Relaxed structures from a DFT study of these cases:
- HfCl4 adsorbed on a full inhibitor layer of butanethiol (bound by BuSH + OH* → C4H9S* + H2O; 4.1 per nm²) on amorphous MoO3 with 4.1 OH per nm² (a model of molybdenum's native oxide)
- the reaction [C4H9S]* + HfCl4 → Cl* + [C4H9S]HfCl3 at a full inhibitor layer of butanethiol (bound by BuSH + OH* → C4H9S* + H2O; 4.1 per nm²) on amorphous MoO3 with 4.1 OH per nm² (a model of molybdenum's native oxide)
- HfCl4 adsorbed on a full inhibitor layer of butanethiol (bound by BuSH + OH* → C4H9S* + H2O; 4.1 per nm²), less one molecule per cell, on amorphous MoO3 with 4.1 OH per nm² (a model of molybdenum's native oxide)
- the reaction O-H* + HfCl4 → O-HfCl3* + HCl at a full inhibitor layer of butanethiol (bound by BuSH + OH* → C4H9S* + H2O; 4.1 per nm²), less one molecule per cell, on amorphous MoO3 with 4.1 OH per nm² (a model of molybdenum's native oxide)
- the reaction [C4H9S]* + HfCl4 → Cl* + [C4H9S]HfCl3 at a full inhibitor layer of butanethiol (bound by BuSH + OH* → C4H9S* + H2O; 4.1 per nm²), less one molecule per cell, on amorphous MoO3 with 4.1 OH per nm² (a model of molybdenum's native oxide)

They can include metastable forms and reference structures, such as a clean host or a free molecule. Learned potentials proposed many of the starting structures, and made any amorphous part.

A slab (C24H54Mo24O69S6), relaxed in r2SCAN+rVV10 with the first 43 atoms held:
177
Lattice="13 0 0 -6.5 11.2583 0 0 0 30" pbc="T T F"
O -2.151 4.494 6
O -0.95 9.185 7.229
O 8.567 1.091 7.396
Mo -2.117 4.834 7.626
O -1.539 6.527 7.747
O 6.435 5.624 7.984
O 9.152 5.327 8.115
O -0.499 4.087 8.322
O 10.257 3.019 8.43
O 5.813 8.746 8.506
O 2.169 2.164 8.592
O 3.189 4.625 8.637
Mo -1.074 8.255 8.609
O 0.763 7.199 8.722
Mo 8.963 1.84 8.828
O 2.924 8.847 8.979
O 7.749 3.328 9.081
Mo 7.602 5.463 9.164
O -2.623 8.65 9.317
O 4.824 2.537 9.488
Mo 2.947 3.269 9.6
O 0.022 9.267 9.84
O 9.829 0.616 9.915
O -0.38 1.605 9.937
O 7.693 7.056 9.885
Mo 1.635 8.255 9.87
Mo -0.291 3.282 9.985
O -5.095 9.765 10.029
O 7.378 1.193 10.089
Mo 6.277 8.704 10.109
O -2.503 11.09 10.23
Mo 6.331 2.698 10.397
O 1.331 3.843 10.587
O 6.424 4.612 10.554
O -1.199 6.78 10.633
O 5.244 7.024 10.683
O 5.21 9.742 10.908
Mo -3.538 9.984 10.949
O 9.081 5.018 10.977
O -1.529 3.874 11.064
O 2.178 7.141 11.236
O 3.85 4.557 11.278
O 2.118 9.838 11.312
O 3.04 2.068 11.519
Mo 9.007 0.252 11.623
O 9.065 2.463 11.739
Mo 4.89 5.774 11.889
O -2.714 8.588 11.939
O 5.966 2.458 12.057
Mo 9.662 4.059 12.302
Mo -1.513 7.235 12.255
O 7.327 8.29 12.376
O -4.081 10.875 12.373
O 10.298 0.209 12.686
O 7.492 0.502 12.803
O 0.14 7.74 12.764
O 0.774 1.877 12.928
O 6.153 5.143 13.034
O -2.132 5.748 12.955
O 3.918 6.662 13.099
Mo 2.701 1.623 13.164
Mo 1.949 7.095 13.225
O 11.106 3.098 13.514
O 4.549 0.81 13.644
O 8.606 4.433 13.641
Mo 6.276 1.214 13.956
O 3.113 3.015 14.015
O 1.478 5.652 13.963
Mo 7.16 8.433 14.092
Mo -0.532 2.188 14.194
O -1.931 8.105 14.367
O 2.19 8.29 14.398
O 5.659 9.348 14.401
O 6.592 2.901 14.604
O 6.998 6.792 14.797
O 1.959 0.625 14.944
Mo 6.664 4.812 14.88
O -4.421 9.118 14.907
O 11.9 0.703 15
O 6.643 0.321 15.336
O 0.197 3.138 15.378
O 3.075 10.758 15.458
O 5.17 4.907 15.611
Mo 4.624 10.313 15.903
Mo -2.444 8.252 16.008
O 7.772 4.8 16.315
H 3.147 5.78 16.307
O -3.343 6.621 16.28
S -2.235 10.716 16.445
Mo -4.748 11.053 16.524
S 4.283 8.128 16.642
O 6.629 10.308 16.621
S 9.683 2.691 16.704
H 1.519 5.371 16.732
H 1.904 8.259 16.691
O -1.059 7.993 16.937
H 7.331 2.409 16.998
H 2.977 3.412 17.121
S -1.144 5.007 17.07
H 8.243 0.915 17.151
Mo 9.55 4.961 17.194
C 2.512 5.533 17.161
C 8.199 1.953 17.481
C 2.656 8.068 17.461
O 1.708 1.011 17.694
H 7.709 6.973 17.747
H -0.948 2.763 17.762
C 3.052 4.263 17.802
H 6.654 8.366 17.829
H 0.578 3.637 17.865
S -4.068 9.027 17.927
H -0.453 11.196 17.882
S 4.152 11.161 18.037
C -0.479 3.687 18.122
H 4.106 4.393 18.068
C 2.48 6.715 18.132
C -1.446 10.8 18.114
H 2.633 8.902 18.174
C 7.541 7.915 18.269
H -1.333 9.778 18.471
H 2.513 4.006 18.721
H 1.526 6.737 18.674
H 4.277 1.441 18.785
O 9.193 5.012 18.835
H 7.017 3.922 18.898
H 3.264 6.59 18.887
C 8.131 2.089 19.005
H 5.232 9.312 19.008
C 4.327 0.402 19.127
H 6.256 10.749 19.106
H 3.294 0.066 19.226
H 6.039 2.523 19.259
C 5.238 10.381 19.253
H 8.013 1.091 19.444
H 9.083 2.468 19.389
C 7.001 2.996 19.478
H 5.288 7.217 19.536
C -0.691 3.851 19.613
H 6.33 5.822 19.666
H -1.761 3.855 19.841
C 7.372 7.698 19.766
H -0.33 1.763 19.945
H -0.296 4.817 19.946
C 6.16 6.824 20.071
H 1.076 2.761 20.198
H 8.275 7.238 20.179
H 2.656 10.222 20.244
H 7.26 8.67 20.261
H 6.044 0.589 20.434
C -0.004 2.717 20.372
C 4.986 0.316 20.5
C 4.724 10.618 20.667
H 11.105 0.433 20.847
H 3.548 8.824 20.81
H -1.541 10.534 20.84
C 7.115 3.312 20.96
C 3.413 9.901 20.967
H 4.295 2.253 21.184
H 8.028 3.88 21.156
H 6.269 3.901 21.317
H 5.497 10.274 21.365
C 4.278 1.21 21.509
H 3.231 0.917 21.616
H 7.155 2.396 21.557
C 5.859 6.747 21.561
H 4.995 6.11 21.762
C -0.3 2.753 21.863
H 5.643 7.739 21.967
H -1.375 2.683 22.051
H 6.709 6.341 22.114
H 0.05 3.687 22.31
H 0.185 1.929 22.389
C 2.916 10.166 22.379
H 4.746 1.158 22.494
H 2.764 11.236 22.541
H 1.967 9.663 22.57
H 3.635 9.819 23.125

A slab (C20ClH45Mo24O69S5), relaxed in r2SCAN+rVV10 with the first 43 atoms held:
164
Lattice="13 0 0 -6.5 11.2583 0 0 0 30" pbc="T T F"
O -2.151 4.494 6
O -0.95 9.185 7.229
O 8.567 1.091 7.396
Mo -2.117 4.834 7.626
O -1.539 6.527 7.747
O 6.435 5.624 7.984
O 9.152 5.327 8.115
O -0.499 4.087 8.322
O 10.257 3.019 8.43
O 5.813 8.746 8.506
O 2.169 2.164 8.592
O 3.189 4.625 8.637
Mo -1.074 8.255 8.609
O 0.763 7.199 8.722
Mo 8.963 1.84 8.828
O 2.924 8.847 8.979
O 7.749 3.328 9.081
Mo 7.602 5.463 9.164
O -2.623 8.65 9.317
O 4.824 2.537 9.488
Mo 2.947 3.269 9.6
O 0.022 9.267 9.84
O 9.829 0.616 9.915
O -0.38 1.605 9.937
O 7.693 7.056 9.885
Mo 1.635 8.255 9.87
Mo -0.291 3.282 9.985
O -5.095 9.765 10.029
O 7.378 1.193 10.089
Mo 6.277 8.704 10.109
O -2.503 11.09 10.23
Mo 6.331 2.698 10.397
O 1.331 3.843 10.587
O 6.424 4.612 10.554
O -1.199 6.78 10.633
O 5.244 7.024 10.683
O 5.21 9.742 10.908
Mo -3.538 9.984 10.949
O 9.081 5.018 10.977
O -1.529 3.874 11.064
O 2.178 7.141 11.236
O 3.85 4.557 11.278
O 2.118 9.838 11.312
O 3.033 2.068 11.517
Mo 9.007 0.25 11.62
O 9.07 2.46 11.719
Mo 4.892 5.771 11.893
O -2.698 8.597 11.952
O 5.963 2.458 12.056
Mo 9.667 4.051 12.29
Mo -1.513 7.229 12.256
O 7.361 8.286 12.361
O -4.084 10.89 12.362
O 10.29 0.202 12.69
O 7.492 0.506 12.792
O 0.14 7.731 12.767
O -2.134 5.735 12.947
O 0.808 1.958 13.022
O 6.137 5.15 13.062
O 3.903 6.648 13.1
Mo 2.731 1.654 13.179
Mo 1.925 7.009 13.221
O 11.087 3.079 13.513
O 4.556 0.793 13.64
O 8.604 4.412 13.629
O 1.428 5.506 13.807
Mo 6.28 1.217 13.948
O 3.205 3.05 13.987
Mo 7.22 8.413 14.082
Mo -0.56 2.193 14.239
O -1.93 8.036 14.385
O 5.707 9.294 14.419
O 2.125 8.089 14.51
O 6.591 2.9 14.593
O 7.132 6.762 14.798
O 11.893 0.635 14.914
Mo 6.746 4.809 14.885
O -4.39 9.154 14.879
O 2.044 0.666 14.966
O 6.667 0.33 15.328
O 0.023 3.106 15.525
O 3.092 10.644 15.521
O 5.293 4.93 15.696
Mo 4.679 10.278 15.905
Mo -2.361 8.148 16.051
H 3.086 5.764 16.167
O 7.919 4.715 16.278
O -3.251 6.504 16.327
S -2.142 10.601 16.443
H 1.365 5.761 16.46
Mo -4.646 11.024 16.509
H 2.322 3.461 16.634
S 4.363 8.083 16.624
O 6.689 10.381 16.617
H 7.421 2.345 16.795
S 9.773 2.607 16.787
C 2.333 5.603 16.944
O -0.948 7.891 16.929
H 2.012 8.388 16.857
H 8.286 0.859 17.146
Mo 9.622 4.871 17.257
C 8.205 1.911 17.417
C 2.451 4.174 17.447
C 2.79 8.042 17.543
O 1.922 0.925 17.73
Cl -1.133 4.972 17.653
H 7.637 6.942 17.691
H 6.666 8.399 17.781
H 6.077 0.046 17.861
H 3.438 4.005 17.892
S -4.031 8.94 17.868
S 4.202 11.219 17.998
C 2.529 6.633 18.051
C -1.319 10.724 18.097
H 1.697 3.945 18.206
C 7.527 7.893 18.213
H -1.009 9.71 18.348
H 2.888 8.776 18.353
H 6.75 3.89 18.528
H 3.36 6.325 18.697
H 1.635 6.672 18.687
H -0.112 0.42 18.834
H 5.802 2.445 18.767
O 8.973 5.021 18.79
C 7.925 2.128 18.905
H 4.205 1.15 19.041
C 6.681 2.983 19.137
H 5.902 10.006 19.125
C 4.394 0.092 19.232
C 5.568 11.045 19.173
H -3.083 10.874 19.318
H 7.802 1.153 19.387
H 8.784 2.595 19.394
H 5.998 6.032 19.513
H 5.205 7.588 19.592
C 7.346 7.697 19.712
C 6.025 7.001 20.022
H 8.181 7.117 20.116
H 7.371 8.671 20.214
H 6.125 0.361 20.504
H 3.145 10.543 20.502
C 11.609 0.157 20.577
H 11.255 1.194 20.586
C 6.501 3.359 20.598
C -1.369 11.165 20.557
H -1.208 10.094 20.723
H 5.568 3.902 20.76
H 7.323 3.998 20.929
H 4.389 9.457 21.087
C 4.034 10.493 21.139
H 12.493 0.127 21.225
H 6.487 2.475 21.24
C 5.804 6.818 21.517
H 4.174 1.565 21.577
C 4.348 0.496 21.722
H 4.846 6.339 21.724
H 3.373 0.013 21.815
H 6.589 6.199 21.956
H 5.816 7.781 22.035
H 9.775 0.605 22.636
C 3.658 10.842 22.572
H 4.879 0.367 22.667
H 2.889 10.172 22.958
H 4.524 10.773 23.234

A slab (C20Cl4H46HfMo24O70S5), relaxed in r2SCAN+rVV10 with the first 43 atoms held:
170
Lattice="13 0 0 -6.5 11.2583 0 0 0 30" pbc="T T F"
O -2.151 4.494 6
O -0.95 9.185 7.229
O 8.567 1.091 7.396
Mo -2.117 4.834 7.626
O -1.539 6.527 7.747
O 6.435 5.624 7.984
O 9.152 5.327 8.115
O -0.499 4.087 8.322
O 10.257 3.019 8.43
O 5.813 8.746 8.506
O 2.169 2.164 8.592
O 3.189 4.625 8.637
Mo -1.074 8.255 8.609
O 0.763 7.199 8.722
Mo 8.963 1.84 8.828
O 2.924 8.847 8.979
O 7.749 3.328 9.081
Mo 7.602 5.463 9.164
O -2.623 8.65 9.317
O 4.824 2.537 9.488
Mo 2.947 3.269 9.6
O 0.022 9.267 9.84
O 9.829 0.616 9.915
O -0.38 1.605 9.937
O 7.693 7.056 9.885
Mo 1.635 8.255 9.87
Mo -0.291 3.282 9.985
O -5.095 9.765 10.029
O 7.378 1.193 10.089
Mo 6.277 8.704 10.109
O -2.503 11.09 10.23
Mo 6.331 2.698 10.397
O 1.331 3.843 10.587
O 6.424 4.612 10.554
O -1.199 6.78 10.633
O 5.244 7.024 10.683
O 5.21 9.742 10.908
Mo -3.538 9.984 10.949
O 9.081 5.018 10.977
O -1.529 3.874 11.064
O 2.178 7.141 11.236
O 3.85 4.557 11.278
O 2.118 9.838 11.312
O 3.023 2.065 11.464
Mo 9.004 0.254 11.627
O 9.082 2.455 11.727
Mo 4.898 5.766 11.891
O -2.73 8.57 11.909
O 5.982 2.468 12.059
Mo 9.664 4.055 12.296
Mo -1.519 7.219 12.258
O 7.318 8.329 12.437
O -4.081 10.879 12.376
O 10.301 0.205 12.684
O 7.505 0.515 12.843
O 0.139 7.717 12.762
O 0.759 1.884 12.938
O -2.121 5.714 12.941
Mo 2.702 1.649 13.117
O 6.135 5.118 13.065
O 3.927 6.665 13.088
Mo 1.957 7.113 13.223
O 4.527 0.851 13.586
O 11.101 3.078 13.552
O 8.595 4.414 13.625
O 3.099 3.056 13.947
Mo 6.251 1.183 13.986
O 1.512 5.692 14.023
Mo -0.53 2.18 14.225
Mo 7.146 8.44 14.152
O -1.967 8.063 14.263
O 2.221 8.347 14.346
O 5.709 9.405 14.508
O 6.593 2.857 14.662
O 6.965 6.802 14.8
O 1.996 0.671 14.912
Mo 6.669 4.77 14.898
O 11.904 0.694 15.06
O -4.466 9.157 15.064
O 6.514 0.223 15.336
O 0.194 3.127 15.41
O 3.053 10.733 15.439
O 5.205 4.903 15.682
Mo -2.397 8.344 15.913
O -2.481 10.354 15.951
Mo 4.584 10.369 15.964
O -3.317 6.745 16.24
O 7.853 4.838 16.257
Mo -4.491 10.959 16.394
H 2.257 6.085 16.563
S 4.344 8.137 16.61
H -1.823 10.746 16.588
H 1.998 8.56 16.658
O 6.847 10.583 16.746
O -0.969 8.146 16.772
S -1.106 5.136 16.977
S 9.699 2.753 17.066
Mo 9.604 5.075 17.193
C 2.669 8.039 17.341
C 2.256 6.589 17.534
O 2.568 0.795 17.666
H 7.783 7.274 17.797
H 8.137 1.198 17.891
H 1.21 6.618 17.865
H 7.458 2.822 17.979
H 0.679 4.021 17.997
H -0.811 3.06 18.082
S -3.77 9.123 18.091
S 4.056 11.033 18.11
C 8.346 2.225 18.198
C -0.384 4.058 18.247
H 4.154 5.855 18.239
Cl 5.509 0.008 18.309
H 2.694 8.607 18.279
H 6.89 8.708 18.27
H 2.833 4.752 18.487
C 3.1 5.811 18.539
C 7.771 8.112 18.499
O 9.257 5.271 18.816
H 4.717 9.007 19.09
H 5.973 10.237 19.303
H 6.788 5.791 19.416
C 4.902 10.056 19.367
Hf 3.422 0.292 19.568
C 8.739 2.297 19.666
C -0.616 4.541 19.668
H 9.73 1.848 19.797
H -0.254 5.571 19.764
H -1.688 4.569 19.881
C 7.775 7.629 19.938
H 8.824 3.342 19.975
C 2.942 6.3 19.973
H 5.699 7.047 19.962
H 3.242 7.346 20.084
Cl 3.907 2.481 20.248
C 6.676 6.592 20.156
H 8.746 7.191 20.181
H 7.682 0.525 20.285
H 1.901 6.228 20.299
Cl 1.195 0.238 20.422
H 6.732 1.986 20.386
H 1.15 3.579 20.452
C 7.733 1.582 20.563
H -0.307 2.624 20.583
H 7.639 8.482 20.61
C 0.081 3.643 20.683
H 3.548 5.71 20.662
H 3.265 10.35 20.739
C 4.36 10.406 20.744
H 11.124 0.184 20.978
Cl -2.225 10.213 21.31
C 6.71 6.001 21.557
H 4.644 8.452 21.608
H 5.93 5.25 21.693
H 7.674 5.522 21.747
C 4.915 9.489 21.83
H 6.008 9.538 21.816
C 8.092 1.72 22.036
C -0.113 4.133 22.11
H 9.085 1.313 22.241
H 0.296 5.138 22.24
H 8.095 2.77 22.341
H 6.572 6.775 22.316
H -1.174 4.173 22.371
H 7.375 1.191 22.665
H 0.384 3.475 22.823
H 3.308 9.823 23.249
C 4.398 9.876 23.209
H 4.693 10.896 23.462
H 4.795 9.214 23.98

A slab (C20H46Mo24O70S5), relaxed in r2SCAN+rVV10 with the first 43 atoms held:
165
Lattice="13 0 0 -6.5 11.2583 0 0 0 30" pbc="T T F"
O -2.151 4.494 6
O -0.95 9.185 7.229
O 8.567 1.091 7.396
Mo -2.117 4.834 7.626
O -1.539 6.527 7.747
O 6.435 5.624 7.984
O 9.152 5.327 8.115
O -0.499 4.087 8.322
O 10.257 3.019 8.43
O 5.813 8.746 8.506
O 2.169 2.164 8.592
O 3.189 4.625 8.637
Mo -1.074 8.255 8.609
O 0.763 7.199 8.722
Mo 8.963 1.84 8.828
O 2.924 8.847 8.979
O 7.749 3.328 9.081
Mo 7.602 5.463 9.164
O -2.623 8.65 9.317
O 4.824 2.537 9.488
Mo 2.947 3.269 9.6
O 0.022 9.267 9.84
O 9.829 0.616 9.915
O -0.38 1.605 9.937
O 7.693 7.056 9.885
Mo 1.635 8.255 9.87
Mo -0.291 3.282 9.985
O -5.095 9.765 10.029
O 7.378 1.193 10.089
Mo 6.277 8.704 10.109
O -2.503 11.09 10.23
Mo 6.331 2.698 10.397
O 1.331 3.843 10.587
O 6.424 4.612 10.554
O -1.199 6.78 10.633
O 5.244 7.024 10.683
O 5.21 9.742 10.908
Mo -3.538 9.984 10.949
O 9.081 5.018 10.977
O -1.529 3.874 11.064
O 2.178 7.141 11.236
O 3.85 4.557 11.278
O 2.118 9.838 11.312
O 3.025 2.056 11.45
Mo 9.009 0.253 11.626
O 9.064 2.453 11.727
Mo 4.896 5.768 11.892
O -2.712 8.586 11.943
O 5.989 2.454 12.06
Mo 9.661 4.052 12.295
Mo -1.509 7.234 12.258
O 7.302 8.288 12.371
O -4.098 10.883 12.354
O 10.304 0.201 12.681
O 0.152 7.738 12.757
O 7.519 0.496 12.887
O 0.761 1.894 12.885
O -2.138 5.746 12.952
Mo 2.69 1.658 13.112
O 6.113 5.097 13.074
O 3.934 6.686 13.085
Mo 1.978 7.178 13.235
O 4.541 0.851 13.522
O 11.09 3.09 13.506
O 8.591 4.416 13.624
O 3.114 3.075 13.913
Mo 6.237 1.197 13.964
O 1.545 5.797 14.105
Mo 7.17 8.404 14.095
Mo -0.524 2.202 14.165
O -1.884 8.101 14.348
O 2.261 8.457 14.304
O 5.732 9.375 14.495
O 6.607 2.851 14.624
O 6.999 6.759 14.799
O 2.109 0.65 14.858
Mo 6.702 4.795 14.901
O -4.419 9.081 14.894
O 11.975 0.702 14.987
O 0.228 3.17 15.316
O 6.362 0.25 15.379
O 3.204 10.793 15.589
O 5.249 4.867 15.716
H -1.664 10.864 15.868
Mo -2.325 8.323 16.005
Mo 4.764 10.367 16.006
O -2.462 10.346 16.124
O 7.9 4.795 16.268
O -3.19 6.673 16.306
Mo -4.455 11.04 16.435
S 9.851 2.708 16.731
H 2.119 6.273 16.683
S 4.366 8.157 16.66
H 2.071 8.764 16.69
O 6.851 10.55 16.654
H 7.493 2.361 16.78
O -0.895 8.122 16.865
S -1.025 5.064 17.044
H 8.417 0.892 17.066
Mo 9.666 4.98 17.179
C 8.313 1.939 17.362
C 2.695 8.211 17.394
H 7.805 7.153 17.465
O 2.303 0.982 17.588
C 2.148 6.814 17.634
H -0.7 2.82 17.705
H 0.789 3.765 17.732
H 1.104 6.944 17.942
H 6.818 8.532 17.904
C -0.257 3.764 18.046
S -3.868 9.078 17.963
C 7.712 7.975 18.178
S 4.312 11.161 18.156
H 2.773 8.811 18.31
H 3.937 5.859 18.363
H 6.007 1.375 18.668
H 2.465 4.998 18.724
C 2.899 6.002 18.684
C 8.044 2.058 18.85
O 9.283 5.001 18.811
H 7.164 0.1 18.995
H 6.638 5.662 18.955
H 7.794 3.09 19.11
H 5.346 9.324 19.216
H 6.446 10.71 19.169
C 6.9 1.131 19.255
H 8.947 1.798 19.412
C 5.415 10.409 19.373
C -0.396 3.913 19.548
H 5.553 6.898 19.55
C 7.63 7.454 19.604
C 6.519 6.419 19.74
H -1.452 3.844 19.832
H 0.101 1.849 19.876
H -0.047 4.902 19.861
H 8.584 7.006 19.889
H 1.468 2.925 19.981
C 2.854 6.622 20.076
H 3.362 7.59 20.109
C 0.413 2.828 20.256
H 7.457 8.288 20.291
H 1.821 6.788 20.395
C 6.585 1.23 20.741
H 3.336 5.981 20.816
C 4.962 10.791 20.775
H 11.478 0.622 20.883
H 3.92 10.481 20.914
H 5.768 0.563 21.02
H 6.296 2.248 21.012
C 6.512 5.745 21.103
H 5.707 5.011 21.181
H 7.458 0.964 21.342
H 7.457 5.226 21.28
H 5.805 9.068 21.744
H 6.876 10.457 21.697
C 0.26 2.879 21.769
H 6.377 6.474 21.906
C 5.834 10.158 21.853
H -0.787 2.769 22.064
H 0.612 3.834 22.166
H 0.831 2.086 22.255
C 5.383 10.547 23.255
H 11.93 0.371 23.392
H 4.353 10.234 23.434
H 6.011 10.086 24.018

A slab (C20H46Mo24O70S5), relaxed in r2SCAN+rVV10 with the first 43 atoms held:
165
Lattice="13 0 0 -6.5 11.2583 0 0 0 30" pbc="T T F"
O -2.151 4.494 6
O -0.95 9.185 7.229
O 8.567 1.091 7.396
Mo -2.117 4.834 7.626
O -1.539 6.527 7.747
O 6.435 5.624 7.984
O 9.152 5.327 8.115
O -0.499 4.087 8.322
O 10.257 3.019 8.43
O 5.813 8.746 8.506
O 2.169 2.164 8.592
O 3.189 4.625 8.637
Mo -1.074 8.255 8.609
O 0.763 7.199 8.722
Mo 8.963 1.84 8.828
O 2.924 8.847 8.979
O 7.749 3.328 9.081
Mo 7.602 5.463 9.164
O -2.623 8.65 9.317
O 4.824 2.537 9.488
Mo 2.947 3.269 9.6
O 0.022 9.267 9.84
O 9.829 0.616 9.915
O -0.38 1.605 9.937
O 7.693 7.056 9.885
Mo 1.635 8.255 9.87
Mo -0.291 3.282 9.985
O -5.095 9.765 10.029
O 7.378 1.193 10.089
Mo 6.277 8.704 10.109
O -2.503 11.09 10.23
Mo 6.331 2.698 10.397
O 1.331 3.843 10.587
O 6.424 4.612 10.554
O -1.199 6.78 10.633
O 5.244 7.024 10.683
O 5.21 9.742 10.908
Mo -3.538 9.984 10.949
O 9.081 5.018 10.977
O -1.529 3.874 11.064
O 2.178 7.141 11.236
O 3.85 4.557 11.278
O 2.118 9.838 11.312
O 3.024 2.062 11.46
Mo 9.016 0.251 11.628
O 9.078 2.454 11.74
Mo 4.893 5.769 11.89
O -2.709 8.592 11.951
O 5.992 2.451 12.059
Mo 9.666 4.058 12.297
Mo -1.508 7.237 12.257
O -4.103 10.887 12.35
O 7.294 8.284 12.367
O 10.311 0.193 12.681
O 0.152 7.747 12.753
O 7.527 0.49 12.887
O 0.777 1.927 12.925
O -2.138 5.749 12.949
Mo 2.705 1.66 13.125
O 6.124 5.098 13.054
O 3.929 6.674 13.093
Mo 1.963 7.135 13.23
O 4.55 0.832 13.508
O 11.106 3.123 13.53
O 8.593 4.419 13.626
O 3.155 3.068 13.929
Mo 6.242 1.185 13.961
O 1.503 5.713 14.015
Mo 7.154 8.404 14.09
Mo -0.508 2.243 14.201
O -1.877 8.075 14.369
O 2.228 8.36 14.367
O 5.716 9.387 14.48
O 6.62 2.839 14.613
O 6.977 6.759 14.795
O 2.142 0.644 14.87
Mo 6.703 4.787 14.881
O -4.428 9.069 14.881
O 11.972 0.735 14.997
O 6.359 0.238 15.378
O 0.23 3.19 15.381
O 3.171 10.811 15.538
O 5.239 4.837 15.675
H -1.661 10.816 15.868
Mo -2.307 8.276 16.03
Mo 4.729 10.391 15.963
O -2.45 10.297 16.148
O 7.872 4.79 16.268
O -3.178 6.626 16.316
H 3.217 5.853 16.381
Mo -4.449 11.005 16.433
O 6.854 10.537 16.628
S 4.367 8.197 16.665
H 2 8.382 16.702
H 7.42 2.359 16.806
S 9.781 2.689 16.776
H 1.575 5.474 16.785
O -0.877 8.062 16.888
H 8.335 0.876 17.05
S -1.077 4.995 17.187
Mo 9.611 4.963 17.224
C 2.56 5.638 17.228
H 2.991 3.506 17.276
C 8.236 1.914 17.377
H 7.812 7.074 17.443
C 2.737 8.182 17.485
O 2.313 0.922 17.61
H 6.808 8.474 17.734
H -0.866 2.728 17.791
C 3.071 4.383 17.92
H 0.646 3.622 17.965
S -3.894 9.017 17.959
C 7.668 7.925 18.11
S 4.32 11.178 18.128
C -0.419 3.646 18.196
H 4.124 4.503 18.194
C 2.517 6.843 18.169
H 2.723 9.024 18.187
H 5.896 1.411 18.642
H 1.544 6.895 18.675
H 2.519 4.176 18.843
O 9.166 5.002 18.841
H 6.986 0.068 18.915
C 7.96 1.988 18.866
H 6.57 5.589 18.939
H 3.268 6.721 18.958
H 5.302 9.227 18.994
H 6.41 10.597 19.148
C 6.771 1.098 19.222
H 7.755 3.019 19.166
H 5.406 6.872 19.152
C 5.374 10.281 19.294
H 8.846 1.664 19.424
C 7.438 7.459 19.54
C 6.31 6.433 19.587
C -0.673 3.752 19.687
H -1.749 3.701 19.884
H 8.353 7.02 19.944
H -0.243 1.672 19.98
H -0.331 4.724 20.057
H 7.195 8.318 20.175
H 1.125 2.716 20.262
C 0.047 2.629 20.427
H 2.785 10.283 20.35
C 6.446 1.14 20.709
H 3.578 8.769 20.744
C 4.895 10.468 20.727
H 5.592 0.504 20.947
H 11.363 0.274 20.979
H 6.206 2.158 21.027
H 5.206 5.21 21.001
C 6.023 5.935 20.995
C 3.537 9.833 21.007
H 7.296 0.799 21.305
H 6.905 5.452 21.424
H 5.649 10.02 21.385
H 5.743 6.76 21.656
C -0.257 2.626 21.918
H -1.33 2.519 22.1
H 0.253 1.809 22.43
H 0.06 3.562 22.384
C 3.113 9.996 22.459
H 2.135 9.548 22.642
H 3.051 11.053 22.73
H 3.83 9.524 23.134
